Relaxed structures: I222 Ag2BaSnSe4(001) on I-42d CuGaSe2(101)

2 cells of Ag2BaSnSe4(001) on 3 of CuGaSe2(101), with [100] along [11-1]; the film is strained by +2.3% and −4.9% in the plane and +2.1% along its normal. The learned potential PET-MAD placed the film on the substrate, for up to three pairs of terminations. DFT then relaxed up to 6 Å on each side of the interface, with the rest of the substrate held and the rest of the film rigid, and the same atoms of each slab alone.

The interface (24 Ag, 12 Ba, 30 Cu, 30 Ga, 108 Se and 12 Sn atoms), relaxed in r2SCAN+rVV10:
216
Lattice="-2.7971 6.1885 0 -13.9858 -6.1885 0 0 0 64" pbc="T T F"
Se -15.368 -0.883 7.129
Se -9.774 -0.883 7.129
Se -4.179 -0.883 7.129
Se -12.672 -3.274 8.14
Se -9.874 2.914 8.14
Se -4.28 2.914 8.14
Ga -14.379 0.838 8.317
Ga -8.784 0.838 8.317
Ga -3.19 0.838 8.317
Ga -11.201 -1.532 8.914
Ga -5.606 -1.532 8.914
Ga -2.809 4.657 8.914
Se -12.502 0.423 9.693
Se -6.907 0.423 9.693
Se -1.313 0.423 9.693
Cu -13.873 -3.852 10.133
Cu -11.076 2.336 10.133
Cu -5.482 2.336 10.133
Se -15.382 -2.083 10.831
Se -9.787 -2.083 10.831
Se -6.99 4.105 10.831
Cu -14.018 -0.21 11.446
Cu -8.424 -0.21 11.446
Cu -2.829 -0.21 11.446
Se -12.592 -4.522 12.065
Se -9.795 1.666 12.065
Se -4.201 1.666 12.065
Ga -11.189 -2.662 12.706
Ga -8.392 3.527 12.706
Ga -2.797 3.527 12.706
Se -12.609 -0.798 13.329
Se -7.015 -0.798 13.329
Se -4.217 5.39 13.329
Ga -13.986 -5.124 13.953
Ga -11.189 1.065 13.953
Ga -5.594 1.065 13.953
Se -9.79 -3.251 14.596
Se -6.993 2.938 14.596
Se -1.399 2.938 14.596
Cu -13.986 -1.397 15.201
Cu -8.392 -1.397 15.201
Cu -5.594 4.791 15.201
Se -15.363 0.466 15.825
Se -9.768 0.466 15.825
Se -4.174 0.466 15.825
Cu -11.189 -3.859 16.448
Cu -8.392 2.329 16.448
Cu -2.797 2.329 16.448
Se -12.587 -2.006 17.053
Se -6.993 -2.006 17.053
Se -4.196 4.183 17.053
Ga -11.189 -0.133 17.696
Ga -5.594 -0.133 17.696
Ga -2.797 6.055 17.696
Se -12.609 1.73 18.32
Se -7.014 1.73 18.32
Se -1.42 1.73 18.32
Ga -13.986 -2.595 18.943
Ga -8.392 -2.595 18.943
Ga -5.594 3.593 18.943
Se -15.384 -0.722 19.587
Se -9.79 -0.722 19.587
Se -4.196 -0.722 19.587
Cu -13.986 1.131 20.191
Cu -8.392 1.131 20.191
Cu -2.797 1.131 20.191
Se -12.566 -3.194 20.815
Se -9.768 2.994 20.815
Se -4.174 2.994 20.815
Cu -11.189 -1.331 21.439
Cu -5.594 -1.331 21.439
Cu -2.797 4.858 21.439
Se -12.587 0.523 22.043
Se -6.993 0.523 22.043
Se -1.399 0.523 22.043
Ga -13.986 -3.793 22.686
Ga -11.189 2.396 22.686
Ga -5.594 2.396 22.686
Se -15.406 -1.93 23.31
Se -9.812 -1.93 23.31
Se -7.014 4.259 23.31
Ga -13.986 -0.066 23.934
Ga -8.392 -0.066 23.934
Ga -2.797 -0.066 23.934
Se -12.587 -4.382 24.577
Se -9.79 1.806 24.577
Se -4.196 1.806 24.577
Cu -11.189 -2.529 25.181
Cu -8.392 3.66 25.181
Cu -2.797 3.66 25.181
Se -12.566 -0.665 25.805
Se -6.971 -0.665 25.805
Se -4.174 5.523 25.805
Cu -13.972 -5.008 26.434
Cu -5.552 1.162 26.448
Cu -11.134 1.156 26.468
Se -9.735 -3.135 26.967
Se -6.985 2.99 27.018
Se -1.396 3.027 27.014
Ga -5.64 4.905 27.624
Ga -13.997 -1.302 27.664
Ga -8.377 -1.255 27.676
Se -15.355 0.62 28.282
Se -4.193 0.615 28.346
Se -9.831 0.554 28.395
Ga -11.136 -3.657 28.849
Ga -2.736 2.475 28.949
Ga -8.282 2.378 28.992
Se -6.693 -1.688 29.402
Se -4.181 4.37 29.454
Se -12.635 -1.895 29.585
Cu -0.26 0.269 29.862
Cu -11.242 0.092 30.28
Cu -5.509 0.303 30.338
Cu -8.288 -2.835 30.414
Se -9.926 -4.25 30.8
Cu -13.451 -3.711 30.955
Se -1.708 1.748 30.99
Se -7.252 1.761 31.054
Cu -5.434 3.185 31.081
Se -5.131 -1.022 32.525
Se -11.005 -0.328 32.644
Ag -11.695 -2.76 32.715
Ag -4.312 1.351 32.677
Se -12.71 -5.167 32.761
Se -3.905 3.862 32.875
Sn -13.069 0.831 33.786
Ba -8.026 -0.313 34.024
Sn -6.054 4.396 34.081
Ba -15.113 -3.47 34.25
Se -9.285 -3.371 35.119
Se -6.926 2.453 35.481
Ag -11.428 -2.061 35.559
Se -13.69 -0.828 35.633
Ag -4.712 1.239 35.615
Se -2.488 0.017 35.689
Ag -9.656 2.663 36.744
Se -6.19 -1.082 36.812
Ag -16.446 -0.399 36.79
Se -10.071 0.16 36.812
Se -13.107 -4.143 36.879
Se -3.104 3.367 36.894
Sn -15.104 -3.504 38.307
Sn -8.111 -0.41 38.307
Ba -13.008 1.137 38.315
Ba -6.015 4.231 38.315
Se -8.93 -2.286 39.793
Se -14.281 -1.63 39.793
Ag -16.5 -0.409 39.806
Se -1.938 0.809 39.793
Se -7.289 1.464 39.793
Ag -9.507 2.686 39.806
Se -12.174 -4.413 41.101
Ag -11.605 -1.959 41.065
Se -5.181 -1.319 41.101
Se -11.044 0.497 41.097
Ag -4.612 1.135 41.065
Se -4.051 3.591 41.097
Ba -15.106 -3.504 42.576
Ba -8.113 -0.41 42.576
Sn -13.006 1.137 42.568
Sn -6.013 4.232 42.568
Se -9.386 -3.177 44.054
Ag -11.605 -1.956 44.067
Se -13.825 -0.738 44.054
Se -2.394 -0.083 44.054
Ag -4.612 1.139 44.067
Se -6.832 2.356 44.054
Ag -16.5 -0.412 45.326
Ag -9.507 2.682 45.326
Se -13.142 -4.145 45.358
Se -6.149 -1.05 45.358
Se -10.076 0.228 45.362
Se -3.084 3.323 45.362
Sn -15.104 -3.504 46.829
Sn -8.111 -0.41 46.829
Ba -13.008 1.137 46.837
Ba -6.015 4.231 46.837
Se -8.93 -2.286 48.315
Se -14.281 -1.63 48.315
Ag -16.5 -0.409 48.328
Se -1.938 0.809 48.315
Se -7.289 1.464 48.315
Ag -9.507 2.686 48.328
Se -12.174 -4.413 49.623
Ag -11.605 -1.959 49.587
Se -5.181 -1.319 49.623
Se -11.044 0.497 49.619
Ag -4.612 1.135 49.587
Se -4.051 3.591 49.619
Ba -15.106 -3.504 51.098
Ba -8.113 -0.41 51.098
Sn -13.006 1.137 51.09
Sn -6.013 4.232 51.09
Se -9.372 -3.17 52.558
Ag -11.601 -1.952 52.605
Se -13.837 -0.75 52.556
Se -2.379 -0.075 52.558
Ag -4.608 1.142 52.605
Se -6.845 2.345 52.556
Ag -16.493 -0.41 53.788
Ag -9.5 2.684 53.788
Se -13.174 -4.108 53.932
Se -6.181 -1.014 53.932
Se -10.048 0.199 53.935
Se -3.055 3.294 53.935
Ba -13.013 1.135 55.191
Ba -6.02 4.229 55.191
Sn -15.106 -3.503 55.51
Sn -8.114 -0.409 55.51
Ag -16.508 -0.406 56.755
Ag -9.515 2.688 56.755
Se -8.936 -2.385 56.866
Se -14.288 -1.52 56.859
Se -1.943 0.709 56.866
Se -7.295 1.574 56.859

The strained slab of I222 Ag2BaSnSe4(001) alone (24 Ag, 12 Ba, 48 Se and 12 Sn atoms), relaxed in r2SCAN+rVV10:
96
Lattice="-2.7971 6.1885 0 -13.9858 -6.1885 0 0 0 38.4" pbc="T T F"
Se -12.254 -4.359 7.04
Se -5.262 -1.265 7.04
Se -10.978 0.435 7.04
Se -3.987 3.529 7.039
Ag -11.616 -1.962 7.165
Ag -4.625 1.132 7.164
Sn -13.014 1.135 8.378
Sn -6.022 4.229 8.379
Ba -15.112 -3.503 8.687
Ba -8.118 -0.408 8.687
Se -9.399 -3.207 9.952
Se -13.828 -0.707 9.957
Se -2.406 -0.113 9.952
Se -6.835 2.388 9.959
Ag -11.611 -1.952 10.118
Ag -4.619 1.139 10.116
Se -13.139 -4.137 11.345
Se -6.146 -1.044 11.345
Ag -16.514 -0.408 11.263
Se -10.088 0.224 11.348
Ag -9.527 2.687 11.261
Se -3.095 3.319 11.348
Sn -15.108 -3.5 12.796
Sn -8.115 -0.406 12.796
Ba -13.011 1.141 12.803
Ba -6.019 4.235 12.803
Se -8.934 -2.282 14.282
Se -14.285 -1.627 14.282
Ag -16.504 -0.405 14.295
Se -1.941 0.812 14.282
Se -7.292 1.467 14.282
Ag -9.511 2.689 14.295
Se -12.178 -4.409 15.589
Ag -11.608 -1.956 15.553
Se -5.185 -1.315 15.589
Se -11.048 0.5 15.586
Ag -4.615 1.138 15.553
Se -4.055 3.595 15.586
Ba -15.109 -3.501 17.064
Ba -8.117 -0.406 17.064
Sn -13.01 1.141 17.057
Sn -6.017 4.235 17.057
Se -9.39 -3.174 18.542
Se -13.829 -0.735 18.543
Se -2.397 -0.08 18.542
Se -6.836 2.36 18.543
Ag -11.609 -1.952 18.555
Ag -4.616 1.142 18.555
Se -13.146 -4.141 19.847
Se -6.153 -1.047 19.847
Ag -16.503 -0.409 19.814
Ag -9.511 2.686 19.814
Se -10.08 0.232 19.85
Se -3.087 3.326 19.85
Sn -15.108 -3.5 21.317
Sn -8.115 -0.406 21.317
Ba -13.011 1.141 21.325
Ba -6.019 4.235 21.325
Se -8.934 -2.282 22.803
Se -14.285 -1.627 22.803
Ag -16.504 -0.405 22.816
Se -1.941 0.812 22.803
Se -7.292 1.467 22.803
Ag -9.511 2.689 22.816
Se -12.178 -4.409 24.111
Ag -11.608 -1.956 24.075
Se -5.185 -1.315 24.111
Se -11.048 0.5 24.108
Ag -4.615 1.138 24.075
Se -4.055 3.595 24.108
Ba -15.109 -3.501 25.586
Ba -8.117 -0.406 25.586
Sn -13.01 1.141 25.578
Sn -6.017 4.235 25.578
Se -9.375 -3.166 27.047
Se -13.841 -0.746 27.044
Se -2.382 -0.072 27.047
Se -6.848 2.348 27.044
Ag -11.604 -1.949 27.093
Ag -4.611 1.145 27.093
Ag -16.497 -0.407 28.276
Ag -9.504 2.688 28.276
Se -13.178 -4.104 28.42
Se -6.185 -1.01 28.42
Se -10.052 0.203 28.424
Se -3.059 3.297 28.424
Ba -13.016 1.138 29.679
Ba -6.023 4.233 29.679
Sn -15.11 -3.499 29.998
Sn -8.117 -0.405 29.998
Ag -16.512 -0.403 31.243
Ag -9.519 2.692 31.243
Se -14.292 -1.516 31.347
Se -7.299 1.578 31.347
Se -8.94 -2.381 31.355
Se -1.947 0.713 31.355

The interface (24 Ag, 12 Ba, 30 Cu, 30 Ga, 108 Se and 12 Sn atoms), relaxed in r2SCAN+rVV10:
216
Lattice="-2.7971 6.1885 0 -13.9858 -6.1885 0 0 0 64" pbc="T T F"
Se -12.968 1.667 7.111
Se -7.374 1.667 7.111
Se -1.78 1.667 7.111
Cu -14.066 -5.806 7.802
Cu -11.269 0.382 7.802
Cu -5.675 0.382 7.802
Cu -14.308 -3.24 8.397
Cu -8.714 -3.24 8.397
Cu -5.917 2.949 8.397
Se -15.28 -0.962 8.694
Se -9.686 -0.962 8.694
Se -4.092 -0.962 8.694
Ga -13.901 1.01 9.203
Ga -8.307 1.01 9.203
Ga -2.712 1.01 9.203
Se -12.566 -3.348 9.948
Se -9.768 2.841 9.948
Se -4.174 2.84 9.948
Ga -11.184 -1.436 10.544
Ga -5.59 -1.436 10.544
Ga -2.793 4.752 10.544
Se -12.591 0.419 11.183
Se -6.996 0.419 11.183
Se -1.402 0.419 11.183
Cu -13.991 -3.923 11.786
Cu -11.194 2.265 11.786
Cu -5.6 2.265 11.786
Se -15.363 -2.063 12.41
Se -9.768 -2.063 12.41
Se -6.971 4.126 12.41
Cu -13.986 -0.2 13.034
Cu -8.392 -0.199 13.034
Cu -2.797 -0.199 13.034
Se -12.587 -4.535 13.638
Se -9.79 1.654 13.638
Se -4.196 1.654 13.638
Ga -11.189 -2.662 14.281
Ga -8.392 3.527 14.281
Ga -2.797 3.527 14.281
Se -12.609 -0.798 14.905
Se -7.015 -0.798 14.905
Se -4.217 5.39 14.905
Ga -13.986 -5.124 15.529
Ga -11.189 1.065 15.529
Ga -5.594 1.065 15.529
Se -9.79 -3.251 16.172
Se -6.993 2.938 16.172
Se -1.399 2.938 16.172
Cu -13.986 -1.397 16.776
Cu -8.392 -1.397 16.776
Cu -5.594 4.791 16.776
Se -15.363 0.466 17.4
Se -9.768 0.466 17.4
Se -4.174 0.466 17.4
Cu -11.189 -3.859 18.024
Cu -8.392 2.329 18.024
Cu -2.797 2.329 18.024
Se -12.587 -2.006 18.628
Se -6.993 -2.006 18.628
Se -4.196 4.183 18.628
Ga -11.189 -0.133 19.271
Ga -5.594 -0.133 19.271
Ga -2.797 6.055 19.271
Se -12.609 1.73 19.895
Se -7.014 1.73 19.895
Se -1.42 1.73 19.895
Ga -13.986 -2.595 20.519
Ga -8.392 -2.595 20.519
Ga -5.594 3.593 20.519
Se -15.384 -0.722 21.162
Se -9.79 -0.722 21.162
Se -4.196 -0.722 21.162
Cu -13.986 1.131 21.767
Cu -8.392 1.131 21.767
Cu -2.797 1.131 21.767
Se -12.566 -3.194 22.39
Se -9.768 2.994 22.39
Se -4.174 2.994 22.39
Cu -11.189 -1.331 23.014
Cu -5.594 -1.331 23.014
Cu -2.797 4.858 23.014
Se -12.587 0.523 23.619
Se -6.993 0.523 23.619
Se -1.399 0.523 23.619
Ga -13.986 -3.793 24.262
Ga -11.189 2.396 24.262
Ga -5.594 2.396 24.262
Se -15.406 -1.93 24.886
Se -9.812 -1.93 24.886
Se -7.014 4.259 24.886
Ga -13.986 -0.066 25.509
Ga -8.392 -0.066 25.509
Ga -2.797 -0.066 25.509
Se -9.79 1.805 26.14
Se -4.187 1.809 26.148
Se -12.578 -4.377 26.154
Cu -8.399 3.659 26.744
Cu -11.21 -2.498 26.759
Cu -2.754 3.634 26.78
Se -4.139 5.516 27.339
Se -12.584 -0.655 27.436
Se -7.007 -0.696 27.373
Cu -5.645 1.17 27.925
Cu -13.893 -5.066 28.039
Cu -11.161 1.207 28.014
Se -15.324 -3.21 28.602
Se -9.773 -3.11 28.579
Se -6.941 3.087 28.555
Ga -2.8 -1.194 29.189
Ga -8.472 -1.145 29.265
Ga -13.966 -1.314 29.356
Se -4.334 0.569 29.83
Se -9.798 0.734 29.897
Se -15.454 0.49 29.971
Ga -11.282 -3.786 30.304
Ga -2.933 2.476 30.326
Ga -8.384 2.643 30.416
Se -4.009 4.533 30.972
Se -7.114 -1.846 31.125
Se -12.62 -2.039 31.248
Ag -3.679 -0.562 32.364
Se -13.268 1.495 32.647
Ag -9.728 -2.28 32.686
Se -2.49 1.782 32.657
Se -7.107 3.126 32.676
Se -9.166 0.126 33.154
Sn -4.589 3.148 33.565
Ba -13.467 -4.242 34.007
Sn -11.382 0.544 34.14
Ba -6.595 -1.284 34.366
Se -3.619 5.057 35.002
Se -12.452 -1.393 35.418
Ag -2.997 0.128 35.359
Se -5.16 1.485 35.485
Ag -10.275 -2.656 35.625
Se -10.85 2.331 35.856
Ag -15.183 -1.311 36.732
Se -11.71 -5.058 36.81
Ag -7.86 1.876 36.76
Se -1.578 2.379 36.802
Se -4.568 -1.856 36.921
Se -8.577 -0.52 36.936
Sn -13.607 -4.368 38.322
Sn -6.614 -1.273 38.322
Ba -11.511 0.273 38.329
Ba -4.518 3.368 38.329
Se -7.434 -3.149 39.808
Se -12.785 -2.494 39.808
Ag -15.004 -1.272 39.821
Se -0.441 -0.055 39.808
Se -5.792 0.6 39.808
Ag -8.011 1.822 39.821
Ag -10.108 -2.823 41.079
Se -9.547 -0.367 41.112
Ag -3.115 0.271 41.079
Se -13.475 0.912 41.116
Se -2.554 2.727 41.112
Se -6.482 4.006 41.116
Ba -13.609 -4.368 42.59
Ba -6.616 -1.274 42.59
Sn -11.509 0.274 42.583
Sn -4.517 3.368 42.583
Ag -10.108 -2.819 44.082
Se -12.329 -1.602 44.069
Ag -3.116 0.275 44.082
Se -5.336 1.492 44.069
Se -10.687 2.147 44.069
Se -3.694 5.241 44.069
Ag -15.003 -1.276 45.34
Ag -8.01 1.818 45.34
Se -11.645 -5.008 45.373
Se -4.652 -1.914 45.373
Se -8.58 -0.635 45.377
Se -1.587 2.459 45.377
Sn -13.607 -4.368 46.844
Sn -6.614 -1.273 46.844
Ba -11.511 0.273 46.851
Ba -4.518 3.368 46.851
Se -7.434 -3.149 48.33
Se -12.785 -2.494 48.329
Ag -15.004 -1.272 48.343
Se -0.441 -0.055 48.33
Se -5.792 0.6 48.329
Ag -8.011 1.822 48.343
Ag -10.108 -2.823 49.601
Se -9.547 -0.367 49.634
Ag -3.115 0.271 49.601
Se -13.475 0.912 49.637
Se -2.554 2.727 49.634
Se -6.482 4.006 49.637
Ba -13.609 -4.368 51.112
Ba -6.616 -1.274 51.112
Sn -11.509 0.274 51.105
Sn -4.517 3.368 51.105
Ag -10.104 -2.816 52.619
Se -12.341 -1.613 52.57
Ag -3.111 0.278 52.619
Se -5.348 1.481 52.57
Se -10.672 2.155 52.573
Se -3.679 5.249 52.573
Ag -14.996 -1.274 53.802
Ag -8.004 1.82 53.802
Se -11.677 -4.971 53.946
Se -4.684 -1.877 53.946
Se -8.552 -0.664 53.95
Se -1.559 2.43 53.95
Ba -11.516 0.271 55.205
Ba -4.523 3.365 55.205
Sn -13.61 -4.367 55.524
Sn -6.617 -1.272 55.524
Ag -15.011 -1.27 56.769
Ag -8.018 1.824 56.769
Se -7.439 -3.248 56.881
Se -12.792 -2.383 56.873
Se -0.446 -0.154 56.881
Se -5.799 0.711 56.873
